Relaxed surfaces of Mg6O18CuNi11 (P-1)

Miller indices refer to the conventional cell with roughly a = 6.0 Å, b = 8.4 Å, c = 13.5 Å, alpha = 81.1°, beta = 84.5°, gamma = 90.0°. A slab's termination, or an adsorbate's site, needn't be the most stable one. Unless it was free, the lattice is the bulk crystal's, which may come from another functional.

A (010) slab (4 Cu, 24 Mg, 44 Ni and 72 O atoms, net moment 4 μB), relaxed in r2SCAN+U with the first 70 atoms held:
144
Lattice="5.9542 0 0 -1.322 13.482 0 0 0 30.8344" pbc="T T F"
Ni 1.523 0.497 11.519
Cu 4.505 0.494 11.516
O 3.079 1.93 11.74
O 0.155 2.035 11.757
Mg 1.587 3.435 11.977
Mg 4.57 3.408 11.974
O 0.086 4.885 12.206
O 3.068 4.863 12.203
Ni 1.573 6.33 12.429
Ni 4.552 6.328 12.431
O 0.09 7.799 12.663
O 3.059 7.791 12.653
Ni 1.595 9.262 12.892
Ni 4.562 9.253 12.908
O 3.108 10.726 13.118
O 0.124 10.717 13.155
Mg 1.655 12.183 13.349
Mg 4.632 12.183 13.349
O 4.507 0.166 13.543
O 1.523 0.157 13.58
Ni 0.069 1.631 13.79
Ni 3.036 1.621 13.805
O 1.572 3.092 14.044
O 4.541 3.084 14.035
Ni 0.079 4.555 14.267
Ni 3.058 4.553 14.269
O 1.563 6.02 14.495
O 4.545 5.998 14.491
Mg 3.044 7.448 14.72
Mg 0.061 7.475 14.724
O 4.476 8.848 14.941
O 1.552 8.954 14.958
Cu 0.126 10.389 15.181
Ni 3.108 10.386 15.179
O 4.671 11.838 15.408
O 1.767 11.951 15.426
Ni 0.225 13.327 15.642
Ni 3.201 13.348 15.645
O 0.056 1.298 15.868
O 3.04 1.318 15.87
Mg 1.56 2.764 16.099
Mg 4.538 2.765 16.099
O 0.077 4.214 16.329
O 3.057 4.22 16.329
Ni 1.569 5.676 16.556
Ni 4.548 5.677 16.554
O 0.089 7.146 16.784
O 3.057 7.139 16.792
Ni 1.594 8.612 17.016
Ni 4.562 8.607 16.998
O 0.123 10.078 17.206
O 3.107 10.076 17.244
Mg 1.654 11.533 17.473
Mg 4.631 11.533 17.473
O 0.201 12.989 17.703
O 3.185 12.987 17.74
Ni 0.068 0.976 17.948
Ni 3.037 0.971 17.93
O 1.573 2.445 18.154
O 4.541 2.437 18.162
Ni 0.082 3.906 18.392
Ni 3.061 3.908 18.39
O 1.573 5.363 18.617
O 4.553 5.369 18.617
Mg 0.093 6.819 18.847
Mg 3.071 6.819 18.847
O 1.591 8.266 19.076
O 4.574 8.286 19.078
Ni 0.107 9.717 19.301
Ni 3.084 9.738 19.304
O 0.032 0.132 7.119
Ni 1.423 1.371 7.431
Ni 4.618 1.385 7.435
O 3.03 2.637 7.587
O 0.059 2.826 7.659
Mg 1.567 4.175 7.927
Mg 4.536 4.181 7.932
O 0.083 5.609 8.086
O 3.059 5.57 8.072
Ni 1.578 7.033 8.34
Ni 4.558 7.035 8.34
O 0.096 8.461 8.561
O 3.077 8.453 8.557
Ni 1.597 9.899 8.795
Ni 4.574 9.903 8.795
O 0.131 11.325 8.997
O 3.086 11.331 8.996
Mg 4.614 12.769 8.951
Mg 1.632 12.724 9.333
O 1.567 0.802 9.399
O 4.458 0.786 9.408
Ni 0.069 2.291 9.706
Ni 3.037 2.272 9.667
O 4.538 3.749 9.933
O 1.579 3.759 9.928
Ni 0.085 5.234 10.148
Ni 3.063 5.231 10.151
O 1.58 6.677 10.373
O 4.554 6.68 10.376
Mg 0.098 8.135 10.612
Mg 3.073 8.136 10.609
O 1.593 9.569 10.843
O 4.571 9.58 10.843
Ni 0.091 11.031 11.045
Ni 3.1 11.049 11.048
O 1.543 12.425 11.309
O 4.58 12.562 11.273
O 1.546 11.103 19.537
O 4.584 11.219 19.508
Ni 0.205 12.674 19.773
Cu 3.152 12.667 19.764
O 3.066 0.646 19.977
O 0.146 0.736 19.987
Mg 1.587 2.125 20.215
Mg 4.568 2.099 20.211
O 0.091 3.576 20.448
O 3.078 3.558 20.445
Ni 1.587 5.008 20.677
Ni 4.567 5.011 20.675
O 0.1 6.49 20.895
O 3.09 6.484 20.889
Ni 1.595 7.94 21.151
Ni 4.571 7.963 21.154
O 0.071 9.442 21.378
O 3.136 9.445 21.426
Mg 4.622 10.976 21.51
Mg 1.618 10.926 21.788
O 0.163 12.388 21.812
O 3.166 12.385 21.76
Ni 0.057 0.35 21.999
Ni 3.021 0.333 22.019
O 1.581 1.778 22.27
O 4.545 1.78 22.263
Ni 0.096 3.207 22.483
Ni 3.072 3.202 22.484
O 1.592 4.615 22.731
O 4.579 4.676 22.755
Mg 3.096 6.046 22.897
Mg 0.123 6.08 22.909
O 1.642 7.373 23.182
O 4.591 7.634 23.234
Cu 0.131 8.908 23.381
Ni 2.952 8.851 23.39
O 1.517 10.077 23.643

A (001) slab (2 Cu, 12 Mg, 22 Ni and 36 O atoms, net moment 2 μB), relaxed in r2SCAN+U:
72
Lattice="5.9542 0 0 -0.0005 8.3501 0 0 0 26.1835" pbc="T T F"
O 1.318 0.007 7.276
O 4.297 0.007 7.274
Ni 1.32 2.096 7.294
Ni 4.296 2.096 7.294
O 1.32 4.182 7.27
O 4.296 4.182 7.27
Ni 1.32 6.266 7.294
Ni 4.296 6.266 7.294
Mg 2.809 0.006 8.588
Mg 5.784 0.007 8.593
Mg 2.808 4.181 8.595
Mg 5.785 4.182 8.594
O 2.808 2.087 8.656
O 5.785 2.095 8.653
O 2.808 6.277 8.656
O 5.785 6.269 8.653
O 1.33 4.181 10.145
O 4.286 4.181 10.145
O 1.298 0.006 10.17
O 4.312 0.006 10.165
Ni 1.312 2.102 10.176
Ni 4.304 2.102 10.176
Ni 1.312 6.262 10.176
Ni 4.304 6.262 10.176
Ni 2.809 0.011 11.606
Cu 5.786 0.01 11.599
O 2.809 2.097 11.617
O 5.785 2.199 11.626
Ni 2.809 4.186 11.605
Ni 5.786 4.185 11.612
O 5.785 6.172 11.627
O 2.809 6.276 11.617
O 1.292 0.011 13.059
O 4.335 0.011 13.054
Mg 1.322 2.098 13.092
Mg 4.299 2.098 13.092
O 1.352 4.185 13.125
O 4.263 4.185 13.13
Mg 1.322 6.273 13.092
Mg 4.299 6.273 13.092
Ni 2.812 0.011 14.571
Ni 5.79 0.01 14.579
O 2.813 1.997 14.558
O 5.789 2.099 14.566
Cu 2.812 4.186 14.585
Ni 5.789 4.186 14.578
O 5.789 6.271 14.566
O 2.813 6.374 14.557
O 1.314 0.015 16.039
O 4.312 0.015 16.038
Ni 1.332 2.094 16.008
Ni 4.294 2.094 16.008
O 1.346 4.19 16.014
O 4.286 4.19 16.018
Ni 1.331 6.284 16.008
Ni 4.294 6.284 16.008
O 2.813 2.101 17.531
O 5.79 2.109 17.528
O 2.813 6.277 17.53
O 5.79 6.269 17.528
Mg 2.813 0.015 17.589
Mg 5.79 0.015 17.589
Mg 2.814 4.19 17.59
Mg 5.789 4.19 17.595
O 1.324 0.014 18.914
O 4.302 0.014 18.913
Ni 1.324 2.1 18.889
Ni 4.302 2.1 18.889
O 1.326 4.189 18.907
O 4.301 4.189 18.909
Ni 1.324 6.28 18.889
Ni 4.302 6.28 18.889

A (010) slab (4 Cu, 24 Mg, 44 Ni and 72 O atoms, net moment 4 μB), relaxed in r2SCAN+U with the first 68 atoms held:
144
Lattice="5.9542 0 0 -1.322 13.482 0 0 0 30.5898" pbc="T T F"
Ni 1.523 0.497 11.519
Cu 4.505 0.494 11.516
O 3.079 1.93 11.74
O 0.155 2.035 11.757
Mg 1.587 3.435 11.977
Mg 4.57 3.408 11.974
O 0.086 4.885 12.206
O 3.068 4.863 12.203
Ni 1.573 6.33 12.429
Ni 4.552 6.328 12.431
O 0.09 7.799 12.663
O 3.059 7.791 12.653
Ni 1.595 9.262 12.892
Ni 4.562 9.253 12.908
O 3.108 10.726 13.118
O 0.124 10.717 13.155
Mg 1.655 12.183 13.349
Mg 4.632 12.183 13.349
O 4.507 0.166 13.543
O 1.523 0.157 13.58
Ni 0.069 1.631 13.79
Ni 3.036 1.621 13.805
O 1.572 3.092 14.044
O 4.541 3.084 14.035
Ni 0.079 4.555 14.267
Ni 3.058 4.553 14.269
O 1.563 6.02 14.495
O 4.545 5.998 14.491
Mg 3.044 7.448 14.72
Mg 0.061 7.475 14.724
O 4.476 8.848 14.941
O 1.552 8.954 14.958
Cu 0.126 10.389 15.181
Ni 3.108 10.386 15.179
O 4.671 11.838 15.408
O 1.767 11.951 15.426
Ni 0.225 13.327 15.642
Ni 3.201 13.348 15.645
O 0.056 1.298 15.868
O 3.04 1.318 15.87
Mg 1.56 2.764 16.099
Mg 4.538 2.765 16.099
O 0.077 4.214 16.329
O 3.057 4.22 16.329
Ni 1.569 5.676 16.556
Ni 4.548 5.677 16.554
O 0.089 7.146 16.784
O 3.057 7.139 16.792
Ni 1.594 8.612 17.016
Ni 4.562 8.607 16.998
O 0.123 10.078 17.206
O 3.107 10.076 17.244
Mg 1.654 11.533 17.473
Mg 4.631 11.533 17.473
O 0.201 12.989 17.703
O 3.185 12.987 17.74
Ni 0.068 0.976 17.948
Ni 3.037 0.971 17.93
O 1.573 2.445 18.154
O 4.541 2.437 18.162
Ni 0.082 3.906 18.392
Ni 3.061 3.908 18.39
O 1.573 5.363 18.617
O 4.553 5.369 18.617
Mg 0.093 6.819 18.847
Mg 3.071 6.819 18.847
O 1.591 8.266 19.076
O 4.574 8.286 19.078
O 3.114 0.144 7.219
O 5.903 0.141 7.21
Ni 1.534 1.258 7.432
Ni 4.513 1.335 7.454
O 3.079 2.705 7.649
O 0.018 2.698 7.651
Mg 1.565 4.128 7.922
Mg 4.541 4.155 7.934
O 0.089 5.569 8.08
O 3.06 5.573 8.078
Ni 1.585 7.018 8.336
Ni 4.563 7.022 8.336
O 0.106 8.445 8.561
O 3.084 8.445 8.565
Ni 1.612 9.903 8.794
Ni 4.586 9.903 8.793
O 0.135 11.314 9.017
O 3.116 11.306 9.027
Mg 1.655 12.772 9.044
Mg 4.62 12.775 9.032
O 1.535 0.831 9.482
O 4.515 0.828 9.545
Ni 0.072 2.279 9.697
Ni 3.036 2.273 9.686
O 1.575 3.767 9.931
O 4.545 3.766 9.95
Ni 0.088 5.228 10.14
Ni 3.065 5.229 10.139
O 1.582 6.678 10.385
O 4.56 6.682 10.386
Mg 0.103 8.136 10.601
Mg 3.08 8.139 10.6
O 1.597 9.571 10.857
O 4.592 9.585 10.863
Ni 0.125 11.052 11.029
Ni 3.102 11.059 11.033
O 1.586 12.461 11.288
O 4.605 12.543 11.295
Ni 0.117 9.728 19.27
Ni 3.088 9.747 19.28
O 1.56 11.111 19.506
O 4.614 11.178 19.532
Ni 0.195 12.693 19.758
Cu 3.181 12.691 19.761
O 0.142 0.736 20.005
O 3.036 0.666 19.992
Mg 1.581 2.129 20.208
Mg 4.556 2.095 20.2
O 0.09 3.581 20.456
O 3.062 3.568 20.455
Ni 1.577 5.013 20.678
Ni 4.556 5.003 20.678
O 0.072 6.516 20.926
O 3.097 6.513 20.923
Ni 4.576 7.966 21.085
Ni 1.589 7.957 21.177
O 0.156 9.514 21.471
O 3.11 9.47 21.502
Mg 1.647 10.985 21.513
Mg 4.635 10.977 21.563
O 0.19 12.375 21.835
O 3.162 12.362 21.819
Ni 0.057 0.343 22.005
Ni 3.027 0.337 22.017
O 1.571 1.776 22.283
O 4.54 1.757 22.259
Ni 0.081 3.183 22.477
Ni 3.062 3.182 22.48
O 1.572 4.629 22.748
O 4.556 4.599 22.729
Mg 3.057 5.994 22.948
Mg 0.096 6.018 22.962
O 1.587 7.509 23.2
Cu -0.194 8.675 23.222
Ni 3.243 8.642 23.316
O 4.532 7.248 23.588

A (10-1) slab (4 Cu, 24 Mg, 44 Ni and 72 O atoms, net moment 4 μB), relaxed in r2SCAN+U with the first 56 atoms held:
144
Lattice="8.3501 0 0 2.0976 15.1759 0 0 0 24.4451" pbc="T T F"
O 2.061 13.186 10.356
Ni 4.185 13.166 10.386
O 6.31 13.185 10.357
Cu 8.358 13.177 10.358
O 2.091 6.569 10.617
Ni 4.18 6.589 10.613
O 6.265 6.581 10.622
Ni 8.352 6.587 10.618
Mg 0 0 10.917
O 2.088 0.037 10.942
Mg 4.175 0 10.917
O 8.36 15.139 10.892
Ni 2.096 8.589 11.217
O 4.183 8.595 11.212
Ni 6.267 8.587 11.222
O 8.357 8.607 11.218
Ni 6.263 2.01 11.449
Cu 2.089 1.999 11.476
O 4.138 1.991 11.477
O 8.387 1.99 11.479
O 2.093 10.605 11.804
Mg 4.182 10.598 11.805
O 6.27 10.602 11.807
Mg 8.357 10.619 11.83
O 2.092 3.958 12.031
O 6.267 4.01 12.046
Ni 4.178 3.992 12.059
Ni 8.353 3.993 12.06
Ni 2.077 12.609 12.399
O 4.181 12.607 12.385
Ni 6.286 12.608 12.399
O 8.356 12.577 12.514
Mg 2.091 6.01 12.609
O 4.185 6.002 12.629
Mg 6.265 6.005 12.643
O 8.346 6.003 12.63
O 2.099 14.613 12.961
Ni 4.185 14.612 12.988
O 6.273 14.613 12.961
Ni 8.36 14.598 12.968
O 2.091 8.019 13.223
Ni 4.178 8.017 13.228
O 6.264 8.004 13.24
Ni 8.354 8.017 13.231
O 6.262 1.457 13.386
Mg 4.175 1.427 13.53
Mg 8.35 1.427 13.53
O 2.088 1.398 13.673
Ni 2.093 10.014 13.829
O 4.183 10.027 13.819
Ni 6.27 10.014 13.832
O 8.357 10.012 13.837
Ni 2.087 3.432 14.091
O 4.175 3.418 14.098
Ni 6.262 3.419 14.071
O 8.348 3.418 14.098
O 4.184 9.948 7.195
Ni 2.085 9.966 7.245
Ni 6.267 9.966 7.245
O 8.358 9.965 7.211
O 4.199 3.327 7.36
O 8.335 3.327 7.361
Mg 2.092 3.388 7.398
Mg 6.267 3.363 7.469
O 2.108 11.832 7.809
Ni 4.188 11.809 7.84
O 6.271 11.833 7.81
Ni 8.363 11.849 7.813
O 2.091 5.239 8.041
Ni 4.184 5.198 8.065
O 6.266 5.227 8.077
Ni 8.35 5.198 8.066
O 8.361 13.846 8.09
Mg 2.078 13.778 8.334
Mg 6.294 13.779 8.333
O 4.186 13.766 8.381
O 4.183 7.129 8.643
O 8.357 7.129 8.646
Ni 2.097 7.12 8.653
Ni 6.273 7.122 8.659
Ni 2.088 0.53 8.938
O 4.173 0.521 8.914
Ni 6.264 0.497 8.9
O 8.352 0.521 8.914
O 2.091 9.147 9.112
Mg 4.182 9.126 9.065
O 6.272 9.148 9.113
Mg 8.356 9.125 9.069
O 2.091 2.548 9.198
Ni 4.164 2.537 9.297
Ni 8.368 2.537 9.296
O 6.266 2.529 9.366
Ni 2.094 11.192 9.795
O 4.181 11.177 9.816
Ni 6.271 11.193 9.795
O 8.356 11.231 9.819
Mg 2.091 4.536 10.017
O 4.174 4.549 10.047
O 8.358 4.549 10.048
Mg 6.266 4.563 10.051
O 2.103 12.048 14.409
Mg 4.182 12.037 14.394
O 6.26 12.05 14.409
Mg 8.356 12.024 14.431
O 2.091 5.456 14.542
Ni 8.379 5.408 14.65
Ni 4.149 5.409 14.651
O 6.266 5.422 14.659
Ni 2.093 14.067 15.116
O 4.181 14.07 15.108
Ni 6.271 14.069 15.116
O 8.357 14.114 15.123
Mg 2.09 7.428 15.361
O 4.176 7.454 15.352
Mg 6.266 7.467 15.379
O 8.354 7.453 15.357
Ni 2.086 0.901 15.578
O 4.216 0.903 15.566
Cu 6.261 0.877 15.648
O 8.309 0.903 15.565
O 2.089 9.456 15.809
Ni 4.171 9.478 15.788
O 6.266 9.471 15.808
Ni 8.354 9.478 15.8
Mg 4.177 2.836 16.074
O 6.261 2.803 16.107
Mg 8.347 2.837 16.074
O 2.088 2.845 16.158
Ni 2.095 11.402 16.382
O 4.18 11.37 16.382
Ni 6.265 11.406 16.383
O 8.357 11.386 16.394
Ni 6.261 4.778 16.614
O 4.159 4.751 16.667
O 8.359 4.751 16.667
Cu 2.088 4.716 16.778
Mg 4.18 13.234 16.976
Mg 8.356 13.264 16.988
O 2.097 13.29 17.054
O 6.264 13.293 17.055
Ni 4.187 6.624 17.204
Ni 8.354 6.622 17.205
O 2.091 6.575 17.253
O 6.264 6.629 17.259

A (101) slab (4 Cu, 24 Mg, 44 Ni and 72 O atoms, net moment 4 μB), relaxed in r2SCAN+U with the first 72 atoms held:
144
Lattice="8.3501 0 0 2.0984 14.1003 0 0 0 28.3486" pbc="T T F"
O 4.189 13.117 11.744
Ni 2.096 3.588 11.833
O 4.183 3.596 11.835
Ni 6.267 3.583 11.835
O 8.357 3.6 11.847
O 2.099 8.295 11.845
O 6.273 8.295 11.845
Ni 8.36 8.28 11.839
Ni 2.118 13.01 11.798
Ni 6.259 13.01 11.798
O 8.364 13.001 11.808
Ni 4.185 8.275 11.863
O 2.134 11.108 12.742
Cu 4.187 11.116 12.747
O 6.235 11.11 12.742
Ni 8.361 11.144 12.737
O 2.09 1.719 12.757
Ni 4.177 1.714 12.759
O 6.264 1.696 12.758
Ni 8.353 1.711 12.761
Ni 2.094 6.399 12.788
O 4.181 6.377 12.784
Ni 6.27 6.399 12.788
O 8.356 6.401 12.833
O 8.36 9.336 13.627
O 2.093 4.506 13.722
Mg 4.181 4.501 13.717
O 6.27 4.503 13.721
Mg 8.357 4.497 13.749
Mg 2.097 9.21 13.702
Mg 6.272 9.21 13.702
O 2.102 13.915 13.682
Mg 4.188 13.924 13.655
O 6.275 13.918 13.683
Mg 8.364 13.92 13.687
O 4.185 9.084 13.777
Ni 2.093 2.609 14.643
O 4.183 2.624 14.646
Ni 6.269 2.607 14.645
O 8.356 2.602 14.647
Ni 2.101 12.022 14.616
O 4.189 12.02 14.571
Ni 6.275 12.022 14.616
O 8.364 12.044 14.62
O 2.061 7.312 14.662
Ni 4.184 7.277 14.667
O 6.31 7.311 14.662
Cu 8.358 7.305 14.657
Ni 8.36 10.146 15.541
O 2.09 0.721 15.557
Ni 4.179 0.737 15.569
O 6.264 0.725 15.569
Ni 8.351 0.732 15.571
Ni 2.077 5.411 15.606
O 4.181 5.42 15.596
Ni 6.286 5.41 15.606
O 2.096 10.125 15.559
Ni 4.185 10.14 15.565
O 6.272 10.125 15.559
O 8.356 5.304 15.66
O 2.101 3.516 16.539
Mg 4.182 3.524 16.528
O 6.261 3.515 16.54
Mg 8.356 3.495 16.547
Mg 2.097 8.232 16.514
Mg 6.272 8.232 16.514
O 8.359 8.226 16.47
O 2.094 12.949 16.489
O 6.283 12.949 16.488
Mg 8.363 12.941 16.499
Mg 4.189 12.97 16.48
O 4.185 8.238 16.558
O 4.182 8.204 7.324
Ni 2.091 8.189 7.378
Ni 6.262 8.188 7.378
O 8.356 8.249 7.367
O 2.088 6.335 8.133
O 6.273 6.335 8.135
Mg 4.18 6.361 8.174
Mg 8.355 6.384 8.218
Cu 8.359 9.278 9.03
Ni 2.088 4.503 9.085
O 4.181 4.508 9.055
Ni 6.272 4.503 9.087
O 8.355 4.489 9.055
Ni 4.186 9.135 9.094
O 2.095 9.202 9.069
O 6.28 9.202 9.069
O 2.091 2.659 9.953
Ni 4.181 2.674 9.993
O 6.263 2.654 9.96
Ni 8.344 2.67 9.996
Ni 2.07 7.309 10.011
O 4.181 7.309 10.022
Ni 6.294 7.31 10.01
O 8.356 7.213 10.08
O 8.36 10.112 10.83
Mg 2.09 0.828 10.89
O 4.192 0.78 10.866
Mg 6.264 0.793 10.91
O 8.337 0.78 10.867
O 2.1 5.446 10.934
Mg 4.182 5.449 10.923
O 6.262 5.444 10.935
Mg 8.356 5.423 10.942
Mg 2.094 10.066 10.892
O 4.186 10.114 10.917
Mg 6.276 10.067 10.893
O 4.189 11.171 17.347
Ni 2.1 1.635 17.409
O 4.183 1.646 17.449
Ni 6.266 1.63 17.411
Ni 8.359 6.435 17.431
Ni 2.113 11.09 17.414
Ni 6.263 11.09 17.415
O 8.364 11.067 17.406
O 8.355 1.641 17.457
O 2.094 6.427 17.465
Ni 4.183 6.431 17.489
O 6.275 6.427 17.464
O 2.109 9.213 18.318
Cu 4.187 9.211 18.329
O 6.258 9.213 18.318
Ni 8.36 9.22 18.331
Ni 2.104 13.891 18.335
Ni 6.275 13.892 18.333
O 4.19 13.905 18.357
O 8.363 13.882 18.359
Mg 4.189 12.031 19.215
Mg 2.11 7.331 19.29
Mg 6.257 7.329 19.29
O 8.359 7.336 19.266
O 2.107 12.044 19.294
O 6.271 12.044 19.293
Mg 8.364 12.031 19.252
O 4.184 7.096 19.392
O 4.191 10.142 20.101
Ni 2.099 10.157 20.143
Ni 6.282 10.156 20.144
O 8.366 10.195 20.173
Ni 4.181 8.332 20.948
O 2.094 8.362 21.031
O 6.277 8.361 21.03
Ni 8.355 8.382 20.978
